Relaxed structures from a DFT study of Mn on Mo's site in Mo (Im-3m)

They can include metastable forms and reference structures, such as a clean host or a free molecule. Learned potentials proposed many of the starting structures, and made any amorphous part.

A periodic cell (MnMo215, net moment 3.2 μB), relaxed in r2SCAN:
216
Lattice="-9.4532 9.4532 9.4532 9.4532 -9.4532 9.4532 9.4532 9.4532 -9.4532" pbc="T T T"
Mo 7.867 7.867 -7.867
Mo 6.301 6.301 -6.301
Mo 9.453 6.301 -6.301
Mo 6.301 9.453 -6.301
Mo 4.727 4.727 -4.727
Mo 7.879 4.729 -4.729
Mo 11.028 4.729 -4.729
Mo 4.729 7.879 -4.729
Mo 7.879 7.879 -4.725
Mo 4.729 11.028 -4.729
Mo 3.152 3.152 -3.152
Mo 6.3 3.15 -3.15
Mo 9.453 3.15 -3.15
Mo 12.606 3.15 -3.15
Mo 3.15 6.3 -3.15
Mo 6.303 6.303 -3.153
Mo 9.453 6.303 -3.151
Mo 3.15 9.453 -3.15
Mo 6.303 9.453 -3.151
Mo 3.15 12.606 -3.15
Mo 1.586 1.586 -1.586
Mo 4.728 1.574 -1.574
Mo 7.878 1.575 -1.575
Mo 11.029 1.575 -1.575
Mo 14.178 1.574 -1.574
Mo 1.574 4.728 -1.574
Mo 4.724 4.724 -1.575
Mo 7.877 4.727 -1.576
Mo 11.029 4.727 -1.576
Mo 1.575 7.878 -1.575
Mo 4.727 7.877 -1.576
Mo 7.878 7.878 -1.576
Mo 1.575 11.029 -1.575
Mo 4.727 11.029 -1.576
Mo 1.574 14.178 -1.574
Mn 0 0 0
Mo 3.113 0 0
Mo 6.292 0 0
Mo 9.453 0 0
Mo 12.615 0 0
Mo 15.793 0 0
Mo 0 3.113 0
Mo 3.152 3.152 0
Mo 6.302 3.151 0
Mo 9.453 3.151 0
Mo 12.604 3.151 0
Mo 0 6.292 0
Mo 3.151 6.302 0
Mo 6.303 6.303 0
Mo 9.453 6.302 0
Mo 0 9.453 0
Mo 3.151 9.453 0
Mo 6.302 9.453 0
Mo 0 12.615 0
Mo 3.151 12.604 0
Mo 0 15.793 0
Mo 1.586 -1.586 1.586
Mo 4.728 -1.574 1.574
Mo 7.878 -1.575 1.575
Mo 11.029 -1.575 1.575
Mo 14.178 -1.574 1.574
Mo -1.586 1.586 1.586
Mo 1.586 1.586 1.586
Mo 4.728 1.574 1.574
Mo 7.878 1.575 1.575
Mo 11.029 1.575 1.575
Mo 14.178 1.574 1.574
Mo -1.574 4.728 1.574
Mo 1.574 4.728 1.574
Mo 4.724 4.724 1.575
Mo 7.877 4.727 1.576
Mo 11.029 4.727 1.576
Mo -1.575 7.878 1.575
Mo 1.575 7.878 1.575
Mo 4.727 7.877 1.576
Mo 7.878 7.878 1.576
Mo -1.575 11.029 1.575
Mo 1.575 11.029 1.575
Mo 4.727 11.029 1.576
Mo -1.574 14.178 1.574
Mo 1.574 14.178 1.574
Mo 0 0 3.113
Mo 3.152 -3.152 3.152
Mo 6.3 -3.15 3.15
Mo 9.453 -3.15 3.15
Mo 12.606 -3.15 3.15
Mo 3.152 0 3.152
Mo 6.302 0 3.151
Mo 9.453 0 3.151
Mo 12.604 0 3.151
Mo -3.152 3.152 3.152
Mo 0 3.152 3.152
Mo 3.152 3.152 3.152
Mo 6.3 3.15 3.15
Mo 9.453 3.15 3.15
Mo 12.606 3.15 3.15
Mo -3.15 6.3 3.15
Mo 0 6.302 3.151
Mo 3.15 6.3 3.15
Mo 6.303 6.303 3.153
Mo 9.453 6.303 3.151
Mo -3.15 9.453 3.15
Mo 0 9.453 3.151
Mo 3.15 9.453 3.15
Mo 6.303 9.453 3.151
Mo -3.15 12.606 3.15
Mo 0 12.604 3.151
Mo 3.15 12.606 3.15
Mo 4.727 -4.727 4.727
Mo 7.879 -4.729 4.729
Mo 11.028 -4.729 4.729
Mo 1.574 -1.574 4.728
Mo 4.724 -1.575 4.724
Mo 7.877 -1.576 4.727
Mo 11.029 -1.576 4.727
Mo -1.574 1.574 4.728
Mo 1.574 1.574 4.728
Mo 4.724 1.575 4.724
Mo 7.877 1.576 4.727
Mo 11.029 1.576 4.727
Mo -4.727 4.727 4.727
Mo -1.575 4.724 4.724
Mo 1.575 4.724 4.724
Mo 4.727 4.727 4.727
Mo 7.879 4.729 4.729
Mo 11.028 4.729 4.729
Mo -4.729 7.879 4.729
Mo -1.576 7.877 4.727
Mo 1.576 7.877 4.727
Mo 4.729 7.879 4.729
Mo 7.879 7.879 4.725
Mo -4.729 11.028 4.729
Mo -1.576 11.029 4.727
Mo 1.576 11.029 4.727
Mo 4.729 11.028 4.729
Mo 6.301 -6.301 6.301
Mo 9.453 -6.301 6.301
Mo 3.15 -3.15 6.3
Mo 6.303 -3.153 6.303
Mo 9.453 -3.151 6.303
Mo 0 0 6.292
Mo 3.151 0 6.302
Mo 6.303 0 6.303
Mo 9.453 0 6.302
Mo -3.15 3.15 6.3
Mo 0 3.151 6.302
Mo 3.15 3.15 6.3
Mo 6.303 3.153 6.303
Mo 9.453 3.151 6.303
Mo -6.301 6.301 6.301
Mo -3.153 6.303 6.303
Mo 0 6.303 6.303
Mo 3.153 6.303 6.303
Mo 6.301 6.301 6.301
Mo 9.453 6.301 6.301
Mo -6.301 9.453 6.301
Mo -3.151 9.453 6.303
Mo 0 9.453 6.302
Mo 3.151 9.453 6.303
Mo 6.301 9.453 6.301
Mo 7.867 -7.867 7.867
Mo 4.729 -4.729 7.879
Mo 7.879 -4.725 7.879
Mo 1.575 -1.575 7.878
Mo 4.727 -1.576 7.877
Mo 7.878 -1.576 7.878
Mo -1.575 1.575 7.878
Mo 1.575 1.575 7.878
Mo 4.727 1.576 7.877
Mo 7.878 1.576 7.878
Mo -4.729 4.729 7.879
Mo -1.576 4.727 7.877
Mo 1.576 4.727 7.877
Mo 4.729 4.729 7.879
Mo 7.879 4.725 7.879
Mo -7.867 7.867 7.867
Mo -4.725 7.879 7.879
Mo -1.576 7.878 7.878
Mo 1.576 7.878 7.878
Mo 4.725 7.879 7.879
Mo 7.867 7.867 7.867
Mo 6.301 -6.301 9.453
Mo 3.15 -3.15 9.453
Mo 6.303 -3.151 9.453
Mo 0 0 9.453
Mo 3.151 0 9.453
Mo 6.302 0 9.453
Mo -3.15 3.15 9.453
Mo 0 3.151 9.453
Mo 3.15 3.15 9.453
Mo 6.303 3.151 9.453
Mo -6.301 6.301 9.453
Mo -3.151 6.303 9.453
Mo 0 6.302 9.453
Mo 3.151 6.303 9.453
Mo 6.301 6.301 9.453
Mo 4.729 -4.729 11.028
Mo 1.575 -1.575 11.029
Mo 4.727 -1.576 11.029
Mo -1.575 1.575 11.029
Mo 1.575 1.575 11.029
Mo 4.727 1.576 11.029
Mo -4.729 4.729 11.028
Mo -1.576 4.727 11.029
Mo 1.576 4.727 11.029
Mo 4.729 4.729 11.028
Mo 3.15 -3.15 12.606
Mo 0 0 12.615
Mo 3.151 0 12.604
Mo -3.15 3.15 12.606
Mo 0 3.151 12.604
Mo 3.15 3.15 12.606
Mo 1.574 -1.574 14.178
Mo -1.574 1.574 14.178
Mo 1.574 1.574 14.178
Mo 0 0 15.793
